Relaxed structures: Cmcm YGe3(021) on F-43m SiGe(110)

2 cells of YGe3(021) on 4 of SiGe(110), with [100] along [1-10]; the film is strained by −1.4% and −2.2% in the plane and +1.3% along its normal. The learned potential PET-MAD placed the film on the substrate, for up to three pairs of terminations. DFT then relaxed up to 6 Å on each side of the interface, with the rest of the substrate held and the rest of the film rigid, and the same atoms of each slab alone.

The interface (96 Ge, 8 H, 48 Si and 16 Y atoms), relaxed in r2SCAN+rVV10:
168
Lattice="3.9106 0 0 0 22.122 0 0 0 51.2" pbc="T T F"
H 1.962 3.64 6.634
H 1.962 9.171 6.634
H 1.962 14.701 6.634
H 1.962 20.232 6.634
H 0.014 0.519 6.664
H 0.014 6.05 6.664
H 0.014 11.581 6.664
H 0.014 17.111 6.664
Si 0.007 1.399 7.871
Ge 1.963 2.748 7.886
Si 0.007 6.929 7.871
Ge 1.963 8.278 7.886
Si 0.007 12.46 7.871
Ge 1.963 13.809 7.886
Si 0.007 17.99 7.871
Ge 1.963 19.339 7.886
Ge 0.007 0.002 9.806
Si 1.961 4.153 9.805
Ge 0.007 5.533 9.806
Si 1.961 9.684 9.805
Ge 0.007 11.063 9.806
Si 1.961 15.214 9.805
Ge 0.007 16.594 9.806
Si 1.961 20.745 9.805
Si 0.003 1.384 11.759
Ge 1.959 2.766 11.761
Si 0.003 6.914 11.759
Ge 1.959 8.297 11.761
Si 0.003 12.445 11.759
Ge 1.959 13.828 11.761
Si 0.003 17.975 11.759
Ge 1.959 19.358 11.761
Ge 0 0 13.714
Si 1.955 4.148 13.714
Ge 0 5.53 13.714
Si 1.955 9.678 13.714
Ge 0 11.061 13.714
Si 1.955 15.209 13.714
Ge 0 16.591 13.714
Si 1.955 20.739 13.714
Si 0 1.383 15.67
Ge 1.955 2.765 15.67
Si 0 6.913 15.67
Ge 1.955 8.296 15.67
Si 0 12.444 15.67
Ge 1.955 13.826 15.67
Si 0 17.974 15.67
Ge 1.955 19.357 15.67
Ge 0 0 17.625
Si 1.955 4.148 17.625
Ge 0 5.53 17.625
Si 1.955 9.678 17.625
Ge 0 11.061 17.625
Si 1.955 15.209 17.625
Ge 0 16.591 17.625
Si 1.955 20.739 17.625
Si 0 1.383 19.58
Ge 1.955 2.765 19.58
Si 0 6.913 19.58
Ge 1.955 8.296 19.58
Si 0 12.444 19.58
Ge 1.955 13.826 19.58
Si 0 17.974 19.58
Ge 1.955 19.357 19.58
Ge 0 0 21.536
Si 1.955 4.148 21.536
Ge 0 5.53 21.536
Si 1.955 9.678 21.536
Ge 0 11.061 21.536
Si 1.955 15.209 21.536
Ge 0 16.591 21.536
Si 1.955 20.739 21.536
Si 0 1.383 23.491
Ge 1.955 2.765 23.491
Si 0 6.913 23.491
Ge 1.955 8.296 23.491
Si 0 12.444 23.491
Ge 1.955 13.826 23.491
Si 0 17.974 23.491
Ge 1.955 19.357 23.491
Si 1.936 4.186 25.429
Si 2.047 9.654 25.438
Ge 0.088 11.032 25.434
Si 1.972 15.245 25.431
Si 1.861 20.715 25.438
Ge 3.82 22.094 25.436
Ge 0.008 5.57 25.49
Ge 3.9 16.628 25.488
Si 3.704 1.404 27.339
Ge 1.772 2.772 27.334
Si 0.203 12.463 27.338
Ge 2.135 13.83 27.335
Ge 2.159 8.284 27.399
Ge 1.748 19.344 27.398
Si 0.196 6.886 27.529
Si 3.712 17.945 27.527
Si 2.475 9.78 29.235
Si 1.433 20.84 29.234
Ge 3.38 0.171 29.36
Si 2.085 3.998 29.356
Ge 0.528 11.233 29.361
Si 1.82 15.059 29.355
Ge 0.095 5.437 29.5
Ge 3.811 16.498 29.5
Ge 3.151 2.395 30.891
Ge 0.753 13.457 30.891
Ge 2.795 8.503 31.196
Ge 1.111 19.564 31.196
Ge 3.011 6.2 31.794
Ge 0.893 17.262 31.794
Y 1.06 0.235 31.997
Y 2.844 11.296 31.997
Y 1.03 4.111 32.461
Y 2.874 15.172 32.461
Ge 0.89 9.229 32.721
Ge 3.015 20.29 32.722
Ge 2.924 1.853 33.384
Ge 0.98 12.914 33.384
Ge 0.851 6.923 33.591
Ge 3.053 17.984 33.591
Ge 2.956 4.003 34.679
Ge 2.889 9.93 34.658
Ge 0.948 15.064 34.678
Ge 1.016 20.991 34.658
Ge 2.946 7.626 35.47
Ge 0.959 18.687 35.469
Y 0.978 1.626 35.601
Y 2.925 12.688 35.601
Y 0.975 5.532 36.228
Y 2.931 16.593 36.228
Ge 0.975 10.588 36.399
Ge 2.93 21.649 36.399
Ge 2.926 3.166 37.114
Ge 0.971 14.227 37.114
Ge 0.975 8.301 37.285
Ge 2.93 19.362 37.285
Ge 0.975 0.169 38.242
Ge 2.93 11.23 38.242
Ge 2.931 5.302 38.412
Ge 0.976 16.363 38.412
Ge 2.929 8.942 39.127
Ge 0.974 20.003 39.127
Y 0.972 2.939 39.3
Y 2.927 14 39.3
Y 0.975 6.867 39.926
Y 2.93 17.928 39.926
Ge 2.928 0.836 39.983
Ge 0.973 11.897 39.983
Ge 2.927 4.484 40.82
Ge 0.972 15.545 40.82
Ge 0.98 9.632 40.934
Ge 2.935 20.693 40.934
Ge 0.972 1.556 42.02
Ge 2.928 12.617 42.02
Ge 2.932 6.611 42.122
Ge 0.976 17.672 42.122
Ge 2.934 10.294 42.809
Ge 0.978 21.355 42.809
Y 0.974 4.436 43.102
Y 2.93 15.498 43.102
Ge 2.929 2.24 43.587
Y 0.976 8.278 43.627
Ge 0.974 13.301 43.587
Y 2.931 19.34 43.627
Ge 0.985 11.053 44.471
Ge 2.941 22.114 44.471
Ge 2.928 6.25 44.57
Ge 0.973 17.311 44.57

The strained slab of Cmcm YGe3(021) alone (48 Ge and 16 Y atoms), relaxed in r2SCAN+rVV10:
64
Lattice="3.9106 0 0 0 22.122 0 0 0 26.88" pbc="T T F"
Ge 2.931 8.522 6.628
Ge 0.976 19.583 6.627
Ge 2.929 2.284 6.653
Ge 0.974 13.346 6.653
Y 0.974 0.247 7.513
Y 2.929 11.308 7.513
Ge 2.927 6.291 7.59
Ge 0.972 17.352 7.59
Y 0.974 4.087 8.092
Y 2.929 15.148 8.092
Ge 0.976 9.257 8.4
Ge 2.931 20.318 8.4
Ge 2.929 1.852 9.084
Ge 0.974 12.913 9.084
Ge 0.971 6.922 9.172
Ge 2.928 17.983 9.172
Ge 2.929 9.907 10.234
Ge 0.974 20.968 10.234
Ge 2.93 4.015 10.367
Ge 0.975 15.076 10.367
Ge 2.93 7.668 11.237
Ge 0.975 18.729 11.237
Y 0.973 1.607 11.259
Y 2.928 12.668 11.259
Y 0.975 5.557 11.905
Y 2.93 16.618 11.905
Ge 0.974 10.613 12.075
Ge 2.93 21.674 12.075
Ge 2.926 3.191 12.791
Ge 0.971 14.252 12.791
Ge 0.975 8.326 12.962
Ge 2.93 19.387 12.962
Ge 0.975 0.194 13.919
Ge 2.93 11.255 13.919
Ge 2.93 5.327 14.089
Ge 0.975 16.388 14.089
Ge 2.929 8.967 14.803
Ge 0.974 20.028 14.803
Y 0.971 2.964 14.976
Y 2.927 14.025 14.976
Y 0.975 6.892 15.603
Y 2.93 17.953 15.603
Ge 2.928 0.861 15.66
Ge 0.972 11.922 15.66
Ge 2.927 4.509 16.496
Ge 0.971 15.57 16.496
Ge 0.979 9.657 16.61
Ge 2.934 20.718 16.61
Ge 0.972 1.581 17.696
Ge 2.927 12.642 17.696
Ge 2.931 6.636 17.798
Ge 0.976 17.697 17.798
Ge 2.933 10.319 18.486
Ge 0.978 21.381 18.486
Y 0.974 4.462 18.779
Y 2.929 15.522 18.779
Ge 2.928 2.265 19.264
Y 0.975 8.303 19.304
Ge 0.973 13.326 19.264
Y 2.93 19.364 19.304
Ge 2.94 0.017 20.148
Ge 0.985 11.078 20.148
Ge 2.928 6.275 20.247
Ge 0.972 17.336 20.247
